Relaxed surfaces of Rh2HfSn (I4/mmm)

Miller indices refer to the conventional cell with roughly a = 4.3 Å, c = 7.5 Å. A slab's termination, or an adsorbate's site, needn't be the most stable one. Unless it was free, the lattice is the bulk crystal's, which may come from another functional.

A (112) slab (4 Hf, 8 Rh and 4 Sn atoms), relaxed in RPBE:
16
Lattice="4.8295 0 0 0 6.0987 0 0 0 22.0939" pbc="T T F"
Sn 0.289 3.049 7.261
Hf 0.325 0 7.624
Rh 2.71 1.573 7.653
Rh 2.71 4.526 7.653
Rh 0.43 1.539 9.817
Hf 2.922 3.049 9.849
Rh 0.43 4.56 9.817
Sn 2.878 0 9.856
Hf 0.961 0 12.245
Sn 1.005 3.049 12.238
Rh 3.453 1.51 12.277
Rh 3.453 4.588 12.277
Rh 1.173 1.476 14.441
Rh 1.173 4.622 14.441
Hf 3.557 3.049 14.47
Sn 3.594 0 14.833

A (112) slab with H added as an adsorbate (1 H, 8 Hf, 16 Rh and 8 Sn atoms), relaxed in RPBE with the first 16 atoms held:
33
Lattice="4.8295 6.0987 0 -4.8295 6.0987 0 0 0 22.0939" pbc="T T F"
Sn 0.289 3.049 6.011
Sn 0.289 9.148 6.011
Rh -2.12 4.526 6.403
Rh 2.71 4.526 6.403
Hf -4.504 6.099 6.374
Hf 0.325 6.099 6.374
Rh -2.12 7.672 6.403
Rh 2.71 7.672 6.403
Rh 0.43 1.539 8.567
Hf -1.908 3.049 8.599
Rh 0.43 4.56 8.567
Sn -1.951 6.099 8.606
Sn 2.878 6.099 8.606
Rh 0.43 7.638 8.567
Hf -1.908 9.148 8.599
Rh 0.43 10.658 8.567
Sn 0.995 3.049 10.978
Rh -1.383 4.587 11.017
Rh 3.432 4.582 11.036
Hf -3.89 6.096 10.983
Hf 0.939 6.101 10.983
Rh -1.398 7.616 11.036
Rh 3.447 7.611 11.017
Sn 0.991 9.148 10.978
Hf -1.277 3.05 13.228
Rh -3.639 4.632 13.182
Rh 1.211 4.59 13.241
Rh -3.618 7.608 13.242
Rh 1.19 7.566 13.182
Hf -1.221 9.148 13.249
Sn -1.221 6.099 13.576
Sn 3.608 6.099 13.576
H 0.742 3.049 14.188

A (112) slab with H added as an adsorbate (1 H, 8 Hf, 16 Rh and 8 Sn atoms), relaxed in RPBE with the first 16 atoms held:
33
Lattice="4.8295 6.0987 0 -4.8295 6.0987 0 0 0 22.0939" pbc="T T F"
Sn 0.289 3.049 6.011
Sn 0.289 9.148 6.011
Rh -2.12 4.526 6.403
Rh 2.71 4.526 6.403
Hf -4.504 6.099 6.374
Hf 0.325 6.099 6.374
Rh -2.12 7.672 6.403
Rh 2.71 7.672 6.403
Rh 0.43 1.539 8.567
Hf -1.908 3.049 8.599
Rh 0.43 4.56 8.567
Sn -1.951 6.099 8.606
Sn 2.878 6.099 8.606
Rh 0.43 7.638 8.567
Hf -1.908 9.148 8.599
Rh 0.43 10.658 8.567
Sn 1.004 3.049 10.984
Rh -1.366 4.587 11.03
Rh 3.442 4.579 11.033
Hf -3.882 6.094 10.985
Hf 0.947 6.103 10.985
Rh -1.387 7.619 11.033
Rh 3.464 7.611 11.03
Sn 1.007 9.148 10.973
Rh 1.18 1.492 13.246
Hf -1.275 3.049 13.233
Rh -3.63 4.625 13.18
Rh 1.18 4.607 13.246
Rh 1.199 7.573 13.18
Hf -1.204 9.148 13.241
Sn -1.215 6.099 13.584
Sn 3.615 6.098 13.584
H 1.602 3.049 14.191

A (112) slab with S added as an adsorbate (8 Hf, 16 Rh, 1 S and 8 Sn atoms), relaxed in RPBE with the first 16 atoms held:
33
Lattice="4.8295 6.0987 0 -4.8295 6.0987 0 0 0 22.0939" pbc="T T F"
Sn 0.289 3.049 6.011
Sn 0.289 9.148 6.011
Rh -2.12 4.526 6.403
Rh 2.71 4.526 6.403
Hf -4.504 6.099 6.374
Hf 0.325 6.099 6.374
Rh -2.12 7.672 6.403
Rh 2.71 7.672 6.403
Rh 0.43 1.539 8.567
Hf -1.908 3.049 8.599
Rh 0.43 4.56 8.567
Sn -1.951 6.099 8.606
Sn 2.878 6.099 8.606
Rh 0.43 7.638 8.567
Hf -1.908 9.148 8.599
Rh 0.43 10.658 8.567
Sn 0.956 3.049 10.96
Rh -1.383 4.595 11.024
Rh 3.413 4.573 11.022
Hf -3.898 6.091 10.966
Hf 0.932 6.106 10.966
Rh -1.416 7.625 11.021
Rh 3.447 7.603 11.024
Sn 0.994 9.148 10.989
Rh 1.298 4.519 13.204
Rh -3.652 4.652 13.187
Rh 1.177 7.545 13.187
Rh -3.532 7.678 13.203
Hf -1.348 3.049 13.318
Hf -1.181 9.147 13.278
Sn -1.23 6.114 13.517
Sn 3.6 6.082 13.517
S 0.492 3.049 14.979

A (112) slab with S added as an adsorbate (8 Hf, 16 Rh, 1 S and 8 Sn atoms), relaxed in RPBE with the first 16 atoms held:
33
Lattice="4.8295 6.0987 0 -4.8295 6.0987 0 0 0 22.0939" pbc="T T F"
Sn 0.289 3.049 6.011
Sn 0.289 9.148 6.011
Rh -2.12 4.526 6.403
Rh 2.71 4.526 6.403
Hf -4.504 6.099 6.374
Hf 0.325 6.099 6.374
Rh -2.12 7.672 6.403
Rh 2.71 7.672 6.403
Rh 0.43 1.539 8.567
Hf -1.908 3.049 8.599
Rh 0.43 4.56 8.567
Sn -1.951 6.099 8.606
Sn 2.878 6.099 8.606
Rh 0.43 7.638 8.567
Hf -1.908 9.148 8.599
Rh 0.43 10.658 8.567
Sn 0.999 3.049 10.96
Rh -1.383 4.573 11.032
Rh 3.414 4.579 11.04
Hf -3.894 6.083 10.969
Hf 0.935 6.114 10.969
Rh -1.416 7.618 11.041
Rh 3.446 7.625 11.031
Sn 0.968 9.148 10.988
Rh 1.15 1.526 13.19
Rh -3.617 4.629 13.181
Rh 1.15 4.573 13.19
Rh 1.212 7.569 13.182
Hf -1.27 3.048 13.27
Hf -1.168 9.147 13.377
Sn -1.203 6.081 13.512
Sn 3.627 6.114 13.511
S 1.856 3.049 15.041

A (112) slab with S added as an adsorbate (8 Hf, 16 Rh, 1 S and 8 Sn atoms), relaxed in RPBE with the first 16 atoms held:
33
Lattice="4.8295 6.0987 0 -4.8295 6.0987 0 0 0 22.0939" pbc="T T F"
Sn 0.289 3.049 6.011
Sn 0.289 9.148 6.011
Rh -2.12 4.526 6.403
Rh 2.71 4.526 6.403
Hf -4.504 6.099 6.374
Hf 0.325 6.099 6.374
Rh -2.12 7.672 6.403
Rh 2.71 7.672 6.403
Rh 0.43 1.539 8.567
Hf -1.908 3.049 8.599
Rh 0.43 4.56 8.567
Sn -1.951 6.099 8.606
Sn 2.878 6.099 8.606
Rh 0.43 7.638 8.567
Hf -1.908 9.148 8.599
Rh 0.43 10.658 8.567
Sn 0.941 3.066 10.974
Rh 3.409 4.588 11.002
Hf -3.904 6.11 10.973
Hf 0.945 6.103 11.003
Rh -1.404 7.645 10.989
Rh 3.416 7.6 10.981
Sn 0.999 9.156 10.979
Rh -1.39 4.632 11.054
Rh 1.179 1.491 13.142
Rh 1.394 4.527 13.224
Rh -3.64 4.647 13.154
Rh 1.203 7.566 13.17
Hf -1.211 9.163 13.219
Hf -1.27 3.049 13.32
Sn 3.656 6.113 13.58
Sn -1.277 6.171 13.574
S -0.106 4.309 15.103
